Relaxed structures from a DFT study of an O vacancy near the interface of amorphous Al2O3 on bixbyite In2O3(001)

They can include metastable forms and reference structures, such as a clean host or a free molecule. Learned potentials proposed many of the starting structures, and made any amorphous part.

A reaction's end (Al44H2In48O137, charge +2), relaxed in r2SCAN:
231
Lattice="10.1571 0 0 0 10.1571 0 0 0 26.5713" pbc="T T T"
O 6.523 4.055 0.09
O 1.978 4.511 0.301
O 3.888 9.465 0.331
In 2.679 7.779 0.964
In 7.885 2.699 1.116
In 0.091 4.957 1.102
In 7.611 7.75 1.148
In 0.216 9.833 1.068
In 5.298 0.567 1.242
In 2.718 2.773 1.248
In 5.359 5.427 1.264
O 9.318 1.242 2.083
O 1.204 6.442 2.14
O 6.314 9.093 2.129
O 4.217 4.022 2.227
O 4.01 6.787 2.329
O 1.722 9.171 2.41
O 3.671 1.323 2.543
O 8.742 4.131 2.484
O 6.799 6.336 2.526
O 9.079 8.659 2.465
O 6.511 1.74 2.613
O 1.375 3.627 2.687
In 7.825 0.118 3.32
In 2.661 5.24 3.313
In 9.977 2.667 3.684
In 0.478 7.756 3.653
In 5.517 7.757 3.666
In 4.923 2.665 3.764
In 2.664 0.146 3.992
In 7.788 5.215 4.062
O 1.345 1.688 4.832
O 6.441 3.669 4.831
O 9.103 6.801 4.806
O 3.999 8.712 4.763
O 8.74 1.259 4.865
O 3.655 4.13 4.902
O 1.728 6.344 4.884
O 6.787 9.185 4.856
O 6.311 6.429 5.235
O 1.247 9.098 5.211
O 4.096 1.325 5.279
O 9.201 4.019 5.264
In 0.145 0.478 6.214
In 2.678 2.695 6.212
In 7.771 2.68 6.224
In 5.211 4.892 6.231
In 0.152 5.575 6.216
In 2.665 7.765 6.214
In 7.745 7.766 6.202
In 5.221 9.95 6.205
O 6.33 1.343 7.186
O 1.26 4.036 7.204
O 4.095 6.43 7.207
O 9.174 9.103 7.181
O 1.709 1.268 7.581
O 9.101 1.704 7.643
O 6.783 4.108 7.561
O 8.716 6.346 7.56
O 6.401 8.726 7.636
O 3.634 9.192 7.557
O 4.011 3.651 7.67
O 1.327 6.807 7.657
In 7.743 0.142 8.392
In 2.675 5.23 8.414
In 0.492 2.681 8.739
In 9.925 7.767 8.749
In 5.557 2.689 8.752
In 4.849 7.785 8.755
In 2.663 0.155 9.098
In 7.749 5.229 9.081
O 9.108 3.646 9.844
O 6.77 1.253 9.943
O 4.004 1.73 9.931
O 6.389 6.808 9.883
O 1.296 8.747 9.898
O 1.714 4.11 9.978
O 3.612 6.365 9.97
O 8.694 9.19 9.952
O 6.356 4.043 10.316
O 9.158 6.417 10.347
O 4.06 9.146 10.343
O 1.239 1.345 10.366
In 7.779 2.663 11.231
In 0.145 4.863 11.245
In 5.177 0.548 11.311
In 2.664 2.67 11.326
In 5.215 5.575 11.266
In 2.634 7.806 11.272
In 7.71 7.764 11.283
In 0.095 9.968 11.294
O 4.108 4.028 12.192
O 6.26 9.139 12.223
O 1.193 6.416 12.325
O 9.17 1.332 12.363
O 8.786 4.046 12.579
O 6.417 1.825 12.661
O 6.727 6.343 12.713
O 3.964 6.87 12.672
O 9.051 8.732 12.672
O 1.648 9.166 12.714
O 1.366 3.637 12.761
O 3.611 1.322 12.874
In 7.667 0.129 13.428
In 2.676 5.272 13.376
In 0.369 7.718 13.805
In 5.391 7.856 13.792
In 10.009 2.689 13.879
In 4.895 2.783 13.853
In 7.925 5.173 14.049
In 2.535 0.096 14.274
O 3.926 4.462 14.817
O 8.913 6.834 14.869
O 6.914 8.936 14.868
O 4.103 9.061 15.014
O 8.656 1.188 15.148
O 1.067 1.414 15.099
O 6.694 3.681 15.095
O 5.785 1.291 15.239
O 1.961 6.332 15.24
O 9.361 4.108 15.346
O 6.211 6.388 15.546
O 0.869 8.893 15.529
Al 7.547 7.566 15.653
Al 7.245 2.072 15.761
Al 4.781 0.141 16.105
Al 10.08 0.268 16.087
O 3.352 1.168 16.304
Al 6.073 4.82 16.337
Al 3.058 4.992 16.281
O 1.647 3.883 16.39
Al 1.565 7.404 16.64
Al 0.091 4.77 16.715
Al 1.932 2.102 16.756
H 8.935 9.602 17.006
O 4.668 4.126 17.127
O 7.578 4.959 17.402
O 0.139 6.495 17.415
O 7.644 7.855 17.423
H 8.285 8.719 17.383
O 0.621 1.107 17.544
O 7.307 2.089 17.528
O 2.858 6.185 17.605
O 5.611 9.803 17.586
O 1.544 8.576 18.015
O 9.805 3.916 18.306
Al 8.044 3.477 18.394
Al 7.892 6.38 18.432
O 2.48 2.803 18.462
Al 4.205 3.195 18.54
Al 6.549 0.811 18.708
Al 5.839 8.302 18.704
Al 0.287 7.705 19.042
O 4.149 7.958 19.094
O 6.326 6.603 19.21
Al 0.752 0.661 19.266
O 5.039 1.794 19.343
Al 1.115 3.565 19.362
Al 3.28 6.159 19.372
Al 2.675 8.79 19.362
O 4.313 4.577 19.633
O 6.851 9.4 19.629
O 2.49 0.32 19.745
O 6.941 3.895 19.673
O 9.036 6.804 19.7
O 9.829 9.405 19.68
O 7.759 1.428 20.005
O 0.323 2.164 20.164
O 1.881 4.95 20.173
O 1.778 7.387 20.159
Al 5.984 5.297 20.478
Al 8.283 9.797 20.695
Al 3.959 1.04 20.77
Al 6.529 2.56 20.898
O 4.171 6.319 21.134
Al 3.739 4.244 21.42
O 3.122 2.499 21.487
Al 8.576 6.748 21.454
Al 9.297 2.262 21.572
O 5.561 1.229 21.715
O 5.474 3.961 21.739
O 7.248 5.685 21.708
Al 1.664 6.13 21.686
O 3.734 9.487 21.731
O 7.904 8.366 21.843
O 9.19 0.533 22.023
O 7.787 2.967 22.072
O 10.076 6.069 22.1
Al 4.012 7.729 22.222
O 0.181 3.377 22.495
O 2.507 4.682 22.635
Al 1.858 2.855 22.82
O 2.388 7.377 22.81
O 1.512 0.98 22.93
Al 6.935 4.236 23.078
Al 2.945 10.152 23.185
Al 0.028 0.08 23.416
Al 6.947 8.309 23.391
Al 5.748 1.192 23.473
Al 10 4.892 23.485
O 5.23 7.744 23.49
O 0.117 8.567 23.947
O 6.915 10.036 23.987
O 4.12 0.925 24.092
O 6.166 2.748 24.133
O 8.432 4.654 24.165
O 6.129 5.399 24.154
O 7.964 7.349 24.432
Al 1.759 7.707 24.54
O 1.659 3.191 24.591
O 0.889 5.87 24.588
O 2.517 9.345 24.634
O 9.514 1.068 24.78
Al 4.847 6.345 24.91
Al 2.357 4.898 25.213
O 4.131 4.58 25.316
Al 7.489 5.763 25.288
Al 7.947 0.369 25.384
O 3.145 6.8 25.42
Al 9.455 7.767 25.404
Al 0.493 2.263 25.583
Al 5.297 3.265 25.579
Al 3.247 0.472 25.742
O 6.03 6.733 26.29
O 0.896 8.079 26.315
O 8.617 9.15 26.301
O 4.241 2.003 26.42
O 1.618 1.174 26.512
O 6.947 1.202 26.5
O 8.804 6.337 26.546
O 9.606 3.24 26.552

A reaction's end (Al44H2In48O137, charge +2), relaxed in r2SCAN:
231
Lattice="10.1571 0 0 0 10.1571 0 0 0 26.5713" pbc="T T T"
O 6.506 4.03 0.109
O 1.972 4.498 0.291
O 3.883 9.459 0.337
In 2.68 7.769 0.961
In 7.878 2.684 1.121
In 0.09 4.945 1.103
In 7.608 7.744 1.143
In 0.214 9.823 1.064
In 5.295 0.559 1.245
In 2.713 2.766 1.245
In 5.362 5.421 1.271
O 9.319 1.232 2.088
O 1.204 6.433 2.14
O 6.313 9.086 2.132
O 4.21 4.019 2.228
O 4.011 6.783 2.333
O 1.721 9.166 2.41
O 3.668 1.321 2.544
O 8.738 4.123 2.487
O 6.8 6.333 2.529
O 9.077 8.651 2.464
O 6.507 1.731 2.619
O 1.373 3.622 2.686
In 7.827 0.111 3.319
In 2.659 5.237 3.312
In 0.48 7.754 3.649
In 9.975 2.664 3.682
In 5.517 7.756 3.667
In 4.921 2.665 3.762
In 2.662 0.147 3.991
In 7.792 5.216 4.062
O 1.345 1.692 4.836
O 6.441 3.671 4.83
O 9.105 6.804 4.806
O 4.002 8.717 4.764
O 8.74 1.258 4.867
O 3.655 4.133 4.903
O 1.73 6.347 4.885
O 6.788 9.187 4.858
O 6.315 6.433 5.237
O 1.245 9.101 5.211
O 4.095 1.328 5.281
O 9.205 4.021 5.265
In 0.147 0.484 6.214
In 2.68 2.701 6.212
In 7.774 2.684 6.22
In 5.213 4.897 6.226
In 0.154 5.581 6.214
In 2.667 7.773 6.211
In 7.747 7.772 6.202
In 5.223 9.956 6.203
O 6.333 1.351 7.185
O 1.263 4.045 7.203
O 4.099 6.439 7.203
O 9.177 9.112 7.185
O 1.71 1.276 7.587
O 9.105 1.714 7.644
O 6.789 4.116 7.557
O 8.723 6.357 7.559
O 6.405 8.738 7.636
O 3.633 9.2 7.559
O 4.015 3.66 7.669
O 1.331 6.819 7.659
In 7.748 0.152 8.39
In 2.681 5.244 8.407
In 0.494 2.691 8.739
In 5.567 2.7 8.746
In 9.934 7.783 8.749
In 4.849 7.796 8.75
In 2.667 0.166 9.101
In 7.754 5.24 9.074
O 6.785 1.268 9.944
O 4.015 1.74 9.921
O 9.116 3.659 9.852
O 6.395 6.823 9.869
O 1.299 8.764 9.912
O 1.72 4.127 9.969
O 3.613 6.381 9.97
O 8.704 9.212 9.958
O 6.364 4.054 10.311
O 9.164 6.435 10.335
O 4.066 9.159 10.347
O 1.243 1.362 10.38
In 7.788 2.682 11.236
In 0.154 4.893 11.235
In 5.198 0.557 11.3
In 2.684 2.699 11.306
In 5.223 5.593 11.252
In 2.639 7.823 11.281
In 7.715 7.779 11.274
In 0.099 9.984 11.31
O 4.126 4.048 12.187
O 6.266 9.148 12.235
O 1.192 6.442 12.328
O 9.175 1.349 12.404
O 8.787 4.088 12.584
O 6.439 1.832 12.657
O 1.385 3.672 12.737
O 6.742 6.356 12.68
O 3.978 6.887 12.67
O 9.053 8.74 12.675
O 1.646 9.175 12.743
O 3.646 1.35 12.841
In 7.662 0.118 13.448
In 2.689 5.301 13.368
In 4.926 2.803 13.841
In 10.024 2.752 13.844
In 0.346 7.716 13.831
In 5.425 7.838 13.803
In 7.908 5.211 14.065
In 2.602 0.133 14.224
O 3.917 4.46 14.81
O 8.895 6.846 14.929
O 6.933 8.922 14.902
O 1.119 1.472 15.027
O 4.116 9.063 15.002
O 6.704 3.658 15.094
O 8.674 1.125 15.219
O 5.815 1.274 15.209
O 1.954 6.379 15.213
O 9.351 4.094 15.353
O 6.219 6.329 15.463
O 0.742 8.919 15.563
Al 7.257 2.061 15.776
Al 7.519 7.559 15.765
Al 0.024 0.366 15.964
Al 4.803 0.141 16.094
O 3.364 1.178 16.254
Al 6.077 4.799 16.333
Al 3.071 4.983 16.282
O 1.645 3.896 16.38
Al 1.566 7.386 16.647
Al 1.968 2.127 16.746
Al 0.076 4.763 16.727
H 8.508 9.761 16.959
O 4.664 4.108 17.12
O 7.55 4.927 17.426
O 0.159 6.48 17.414
O 0.635 1.084 17.49
O 7.308 2.072 17.54
O 7.396 7.753 17.487
H 8.983 9.706 17.54
O 2.867 6.175 17.591
O 5.602 9.842 17.587
O 1.549 8.57 17.996
O 9.807 3.89 18.303
O 2.486 2.787 18.445
Al 8.043 3.458 18.412
Al 7.809 6.367 18.467
Al 4.214 3.189 18.551
Al 5.925 8.258 18.631
Al 6.526 0.797 18.729
Al 0.284 7.662 19.022
O 4.189 7.929 19.042
Al 0.778 0.628 19.233
Al 2.711 8.759 19.32
O 5.04 1.795 19.362
Al 1.118 3.545 19.365
Al 3.324 6.154 19.362
O 6.313 6.564 19.361
O 4.327 4.563 19.639
O 6.822 9.4 19.647
O 9.81 9.39 19.607
O 2.509 0.29 19.717
O 6.957 3.861 19.707
O 9.034 6.763 19.689
O 7.771 1.416 20.015
O 0.33 2.121 20.129
O 1.787 7.379 20.132
O 1.89 4.927 20.163
Al 6.017 5.246 20.532
Al 8.276 9.76 20.678
Al 3.956 1.018 20.774
Al 6.52 2.529 20.919
O 4.096 6.298 21.149
Al 3.724 4.236 21.417
Al 8.588 6.706 21.447
Al 9.278 2.22 21.533
O 3.109 2.482 21.474
O 5.551 1.206 21.725
Al 1.689 6.125 21.668
O 3.727 9.477 21.737
O 5.461 3.939 21.761
O 7.286 5.622 21.762
O 7.913 8.326 21.832
O 9.205 0.49 21.996
O 7.777 2.907 22.102
O 10.099 6.053 22.091
Al 4 7.72 22.224
O 0.168 3.356 22.438
O 2.491 4.662 22.637
Al 1.837 2.839 22.802
O 2.377 7.378 22.814
O 1.508 0.969 22.936
Al 6.962 4.197 23.106
Al 2.939 10.14 23.19
Al 0.021 0.066 23.412
Al 6.955 8.278 23.379
Al 5.747 1.169 23.481
Al 10.024 4.865 23.471
O 5.238 7.704 23.476
O 0.115 8.559 23.953
O 6.912 10.006 23.983
O 4.115 0.915 24.097
O 6.175 2.717 24.152
O 8.462 4.625 24.18
O 6.146 5.359 24.179
O 7.969 7.329 24.433
Al 1.758 7.695 24.54
O 1.601 3.203 24.569
O 0.882 5.876 24.591
O 2.518 9.332 24.641
O 9.5 1.056 24.771
Al 4.852 6.318 24.907
Al 2.345 4.893 25.203
O 4.116 4.558 25.289
Al 7.508 5.747 25.289
Al 7.94 0.347 25.382
O 3.15 6.787 25.42
Al 9.461 7.748 25.402
Al 0.471 2.254 25.578
Al 5.288 3.255 25.578
Al 3.242 0.462 25.744
O 6.031 6.717 26.292
O 0.897 8.071 26.321
O 8.619 9.132 26.299
O 4.235 1.994 26.422
O 1.611 1.171 26.501
O 6.948 1.174 26.509
O 9.597 3.223 26.566
O 8.807 6.323 26.553

A reaction's end (Al44H2In48O137, charge +2), relaxed in r2SCAN:
231
Lattice="10.1571 0 0 0 10.1571 0 0 0 26.5713" pbc="T T T"
O 6.521 4.028 0.115
O 2.018 4.482 0.323
O 3.915 9.46 0.331
In 2.71 7.776 0.964
In 7.909 2.687 1.115
In 0.12 4.937 1.119
In 0.241 9.838 1.07
In 5.317 0.565 1.246
In 7.641 7.751 1.153
In 2.734 2.745 1.266
In 5.392 5.42 1.288
O 9.335 1.242 2.085
O 1.225 6.439 2.133
O 6.334 9.091 2.122
O 4.227 4.018 2.228
O 4.033 6.782 2.333
O 1.741 9.168 2.404
O 3.686 1.312 2.545
O 8.748 4.131 2.479
O 6.823 6.346 2.53
O 9.099 8.666 2.464
O 6.522 1.74 2.615
O 1.381 3.625 2.689
In 7.837 0.122 3.32
In 2.671 5.243 3.312
In 0.487 7.756 3.647
In 9.975 2.676 3.688
In 5.521 7.771 3.663
In 4.931 2.667 3.767
In 2.658 0.154 3.995
In 7.793 5.226 4.063
O 1.339 1.698 4.826
O 6.437 3.69 4.82
O 9.098 6.818 4.798
O 3.994 8.724 4.753
O 6.779 9.203 4.845
O 8.733 1.278 4.862
O 3.653 4.139 4.897
O 1.725 6.353 4.876
O 6.304 6.446 5.228
O 1.235 9.112 5.2
O 4.081 1.342 5.274
O 9.198 4.034 5.261
In 0.133 0.496 6.211
In 2.662 2.716 6.207
In 7.758 2.705 6.219
In 5.197 4.917 6.225
In 0.139 5.599 6.212
In 2.65 7.784 6.206
In 7.731 7.787 6.194
In 5.204 9.966 6.193
O 6.304 1.374 7.159
O 1.243 4.061 7.194
O 4.074 6.453 7.197
O 9.151 9.128 7.16
O 6.762 4.133 7.547
O 8.695 6.369 7.549
O 3.603 9.225 7.54
O 1.68 1.301 7.571
O 9.081 1.731 7.634
O 1.305 6.833 7.645
O 6.375 8.752 7.618
O 3.985 3.682 7.658
In 7.707 0.181 8.367
In 2.649 5.258 8.41
In 0.456 2.727 8.731
In 5.523 2.715 8.735
In 4.809 7.822 8.739
In 9.899 7.794 8.733
In 2.629 0.193 9.086
In 7.711 5.268 9.07
O 9.065 3.696 9.827
O 6.34 6.834 9.845
O 6.727 1.293 9.918
O 3.954 1.78 9.918
O 1.257 8.785 9.877
O 8.651 9.225 9.902
O 1.669 4.162 9.977
O 3.571 6.405 9.962
O 1.201 1.402 10.344
O 6.289 4.089 10.287
O 9.124 6.473 10.343
O 4.014 9.182 10.321
In 7.712 2.734 11.213
In 7.628 7.825 11.229
In 0.028 10.039 11.225
In 5.12 0.593 11.293
In 2.623 2.729 11.327
In 0.094 4.907 11.254
In 5.159 5.61 11.26
In 2.602 7.84 11.266
O 4.054 4.084 12.23
O 6.188 9.176 12.191
O 9.089 1.382 12.297
O 1.165 6.445 12.359
O 6.343 1.887 12.62
O 8.704 4.132 12.558
O 8.942 8.835 12.596
O 1.575 9.226 12.645
O 6.693 6.389 12.653
O 3.916 6.894 12.681
O 3.555 1.363 12.844
O 1.318 3.687 12.766
In 7.551 0.199 13.406
In 2.647 5.316 13.461
In 0.231 7.819 13.642
In 9.937 2.683 13.795
In 5.397 7.83 13.803
In 4.831 2.823 13.861
In 7.846 5.272 14.07
In 2.517 0.094 14.224
O 6.853 8.979 14.832
O 3.862 4.45 14.918
O 8.933 6.929 14.886
O 4.081 9.066 14.942
O 0.988 1.366 15.036
O 8.58 1.262 15.088
O 6.591 3.72 15.09
O 5.74 1.307 15.162
O 9.229 4.046 15.233
O 2.065 6.323 15.411
O 0.846 8.882 15.416
O 6.293 6.412 15.469
Al 7.169 2.122 15.727
Al 7.623 7.764 15.765
Al 4.782 0.123 16.035
Al 9.96 0.233 15.982
O 3.321 1.127 16.24
O 1.573 3.763 16.333
Al 6.014 4.878 16.335
Al 2.941 4.977 16.4
Al 1.139 7.424 16.445
H 8.847 9.353 16.543
Al 10.118 4.483 16.627
Al 1.873 1.995 16.684
O 4.628 4.226 17.255
O 0.046 6.144 17.262
O 7.514 4.928 17.416
O 0.604 0.936 17.484
O 7.159 2.09 17.496
O 7.436 7.783 17.494
O 5.614 9.834 17.517
O 2.631 5.825 17.988
O 1.334 8.147 18.065
O 9.657 3.627 18.174
O 2.361 2.691 18.445
Al 7.879 3.442 18.397
Al 7.95 6.384 18.403
Al 4.072 3.181 18.577
Al 5.991 8.267 18.555
Al 6.447 0.816 18.672
O 4.223 7.89 18.791
Al 0.903 6.402 18.906
H 9.6 8.844 19.073
Al 0.794 0.627 19.226
Al 2.646 8.589 19.151
O 4.929 1.755 19.329
Al 0.936 3.437 19.269
O 6.43 6.565 19.334
Al 3.709 6.215 19.408
O 9.239 6.732 19.609
O 2.475 0.098 19.661
O 6.847 3.906 19.725
O 6.699 9.446 19.675
O 9.646 9.599 19.677
O 4.034 4.448 19.812
O 7.693 1.462 19.962
O 1.114 4.969 20.032
O 0.336 2.057 20.2
O 2.169 7.14 20.195
Al 4.026 0.889 20.745
Al 6.135 5.392 20.672
Al 8.114 9.87 20.733
Al 6.574 2.565 20.934
O 4.574 6.436 21.082
Al 8.705 6.762 21.359
Al 3.874 3.958 21.511
Al 9.341 2.237 21.61
O 3.179 2.298 21.566
O 5.625 1.209 21.718
Al 1.686 6.064 21.662
O 5.57 3.965 21.837
O 7.457 5.646 21.807
O 7.915 8.341 21.797
O 3.794 9.47 21.755
O 9.139 0.518 22.042
O 7.84 2.939 22.099
O 10.141 6.147 22.176
Al 4.109 7.713 22.217
O 2.52 4.595 22.382
O 0.195 3.369 22.524
Al 1.845 2.787 22.808
O 2.509 7.261 22.81
O 1.49 0.936 22.933
Al 2.972 0.007 23.173
Al 7.043 4.194 23.157
Al 0.013 0.042 23.411
Al 7.006 8.263 23.382
Al 5.786 1.161 23.483
Al 10.03 4.911 23.492
O 5.288 7.721 23.532
O 0.174 8.54 23.939
O 6.953 10 23.985
O 4.146 0.933 24.092
O 6.231 2.707 24.161
O 8.507 4.618 24.245
O 6.207 5.379 24.182
O 8.026 7.343 24.45
Al 1.833 7.668 24.524
O 1.721 3.174 24.569
O 0.988 5.827 24.573
O 2.585 9.309 24.606
O 9.533 1.056 24.774
Al 4.903 6.337 24.907
O 4.158 4.55 25.219
Al 2.404 4.878 25.258
Al 7.548 5.772 25.316
Al 7.97 0.356 25.388
Al 9.51 7.776 25.416
O 3.204 6.78 25.466
Al 0.527 2.253 25.565
Al 5.319 3.245 25.579
Al 3.277 0.453 25.734
O 6.079 6.713 26.305
O 0.946 8.07 26.302
O 8.663 9.15 26.306
O 4.26 1.995 26.422
O 1.645 1.155 26.491
O 6.972 1.181 26.506
O 9.652 3.218 26.561
O 8.857 6.338 26.564

A reaction's end (Al44H2In48O137, charge +2), relaxed in r2SCAN:
231
Lattice="10.1571 0 0 0 10.1571 0 0 0 26.5713" pbc="T T T"
O 6.516 4.05 0.107
O 1.978 4.526 0.303
O 3.883 9.467 0.34
In 2.675 7.78 0.963
In 7.881 2.698 1.117
In 0.088 4.961 1.099
In 7.604 7.755 1.147
In 0.211 9.837 1.068
In 5.293 0.572 1.246
In 2.71 2.781 1.246
In 5.352 5.432 1.264
O 9.313 1.245 2.088
O 1.196 6.447 2.143
O 6.308 9.098 2.132
O 4.208 4.03 2.229
O 4.004 6.793 2.331
O 1.716 9.175 2.412
O 3.663 1.332 2.544
O 8.736 4.137 2.485
O 6.79 6.344 2.527
O 9.071 8.665 2.468
O 6.504 1.745 2.618
O 1.368 3.633 2.687
In 7.82 0.124 3.319
In 2.652 5.249 3.309
In 0.471 7.765 3.65
In 9.968 2.677 3.68
In 5.508 7.765 3.664
In 4.915 2.674 3.76
In 2.654 0.157 3.988
In 7.782 5.227 4.058
O 1.335 1.7 4.83
O 6.431 3.683 4.828
O 9.094 6.814 4.806
O 3.992 8.726 4.76
O 8.729 1.271 4.866
O 3.646 4.142 4.902
O 1.72 6.355 4.883
O 6.778 9.198 4.856
O 6.304 6.443 5.236
O 1.236 9.11 5.21
O 4.086 1.339 5.279
O 9.193 4.032 5.264
In 0.134 0.492 6.208
In 2.668 2.71 6.207
In 7.76 2.695 6.217
In 5.201 4.906 6.225
In 0.142 5.591 6.21
In 2.655 7.779 6.205
In 7.736 7.782 6.199
In 5.212 9.965 6.198
O 6.317 1.361 7.183
O 1.25 4.054 7.197
O 4.084 6.445 7.199
O 9.163 9.122 7.18
O 3.62 9.208 7.55
O 1.694 1.285 7.576
O 9.088 1.724 7.639
O 6.773 4.125 7.559
O 8.71 6.365 7.56
O 6.391 8.746 7.634
O 3.999 3.669 7.669
O 1.318 6.826 7.654
In 7.73 0.167 8.385
In 2.665 5.25 8.407
In 0.474 2.706 8.725
In 5.547 2.708 8.746
In 4.833 7.801 8.741
In 9.921 7.79 8.743
In 2.647 0.168 9.086
In 7.738 5.25 9.073
O 9.093 3.669 9.848
O 6.762 1.28 9.945
O 3.99 1.741 9.917
O 6.376 6.827 9.864
O 1.286 8.768 9.903
O 8.686 9.222 9.943
O 1.695 4.133 9.965
O 3.598 6.39 9.965
O 6.342 4.068 10.311
O 9.152 6.45 10.345
O 4.048 9.16 10.333
O 1.216 1.372 10.35
In 7.758 2.705 11.237
In 0.133 4.889 11.234
In 5.161 0.555 11.293
In 2.646 2.688 11.3
In 5.204 5.606 11.256
In 2.633 7.83 11.279
In 7.685 7.8 11.255
In 0.078 10.01 11.283
O 4.089 4.048 12.151
O 6.25 9.162 12.219
O 1.198 6.421 12.33
O 9.149 1.372 12.377
O 8.753 4.121 12.586
O 6.395 1.835 12.653
O 1.365 3.66 12.743
O 6.735 6.382 12.686
O 3.965 6.884 12.676
O 9.017 8.782 12.653
O 1.605 9.195 12.707
O 3.57 1.324 12.848
In 7.64 0.168 13.424
In 2.701 5.272 13.391
In 0.301 7.708 13.716
In 4.87 2.787 13.79
In 9.982 2.78 13.842
In 5.429 7.851 13.803
In 7.924 5.279 14.092
In 2.528 0.094 14.278
O 3.973 4.381 14.799
O 8.894 6.964 14.914
O 6.899 9.034 14.897
O 4.127 9.058 14.97
O 0.949 1.372 15.09
O 8.499 1.438 15.13
O 6.684 3.769 15.088
O 5.652 1.376 15.266
O 9.418 4.216 15.315
O 2.087 6.104 15.296
O 1.266 8.539 15.431
O 6.24 6.439 15.498
Al 7.069 2.188 15.793
Al 7.55 7.711 15.784
H 0.499 8.927 15.92
Al 4.761 0.116 16.101
Al 9.789 0.754 16.14
O 3.243 1.036 16.293
Al 3.108 4.86 16.278
Al 6.062 4.888 16.332
H 9.351 9.385 16.31
O 1.667 3.783 16.413
Al 0.147 4.752 16.724
Al 1.771 7.204 16.686
Al 1.944 2.056 16.839
O 4.702 4.074 17.13
O 7.543 4.957 17.427
O 0.249 6.444 17.402
O 7.317 2.083 17.542
O 7.439 7.825 17.513
O 0.517 1.2 17.608
O 2.959 6.085 17.624
O 5.597 9.854 17.586
O 1.58 8.527 17.945
O 9.816 3.898 18.304
Al 8.046 3.491 18.407
O 2.511 2.772 18.498
Al 7.809 6.401 18.453
Al 4.234 3.2 18.584
Al 5.926 8.278 18.638
Al 6.528 0.8 18.736
Al 0.294 7.673 18.973
O 4.188 7.948 19.04
Al 0.733 0.651 19.319
O 6.31 6.574 19.346
Al 2.698 8.771 19.293
O 5.043 1.792 19.373
Al 1.126 3.557 19.384
Al 3.351 6.167 19.397
O 9.818 9.386 19.63
O 2.48 0.294 19.726
O 6.96 3.862 19.708
O 4.348 4.572 19.665
O 9.049 6.769 19.662
O 6.798 9.412 19.673
O 7.771 1.413 20.013
O 1.796 7.38 20.114
O 0.335 2.164 20.197
O 1.908 4.927 20.19
Al 6.033 5.251 20.529
Al 8.274 9.774 20.681
Al 3.96 1.025 20.787
Al 6.54 2.529 20.924
O 4.105 6.321 21.16
Al 3.739 4.244 21.44
Al 8.601 6.725 21.424
O 3.124 2.491 21.499
Al 9.302 2.246 21.596
O 5.559 1.221 21.736
O 7.301 5.64 21.749
Al 1.695 6.139 21.671
O 3.73 9.502 21.745
O 5.479 3.955 21.773
O 7.922 8.337 21.831
O 9.207 0.505 22.008
O 7.788 2.926 22.11
O 10.103 6.069 22.087
Al 4.001 7.745 22.228
O 0.179 3.376 22.51
O 2.511 4.678 22.662
Al 1.857 2.858 22.833
O 2.375 7.399 22.813
O 1.507 0.983 22.941
Al 6.955 4.217 23.107
Al 2.941 0.001 23.198
Al 0.027 0.07 23.419
Al 6.96 8.293 23.378
Al 5.75 1.183 23.49
Al 10.006 4.904 23.48
O 5.238 7.731 23.48
O 0.114 8.564 23.958
O 6.92 10.021 23.985
O 4.12 0.923 24.109
O 6.173 2.735 24.157
O 8.449 4.647 24.186
O 6.138 5.387 24.17
O 7.967 7.347 24.441
Al 1.756 7.708 24.542
O 1.662 3.187 24.605
O 0.886 5.878 24.596
O 2.51 9.349 24.646
O 9.508 1.065 24.777
Al 4.851 6.342 24.909
Al 2.356 4.901 25.209
O 4.131 4.582 25.324
Al 7.497 5.764 25.295
Al 7.944 0.361 25.385
O 3.149 6.803 25.415
Al 9.457 7.763 25.41
Al 0.486 2.261 25.583
Al 5.293 3.265 25.589
Al 3.241 0.473 25.752
O 6.03 6.736 26.294
O 0.895 8.08 26.324
O 8.619 9.149 26.307
O 4.236 2.006 26.43
O 1.61 1.175 26.519
O 6.947 1.191 26.507
O 9.606 3.235 26.562
O 8.803 6.338 26.557
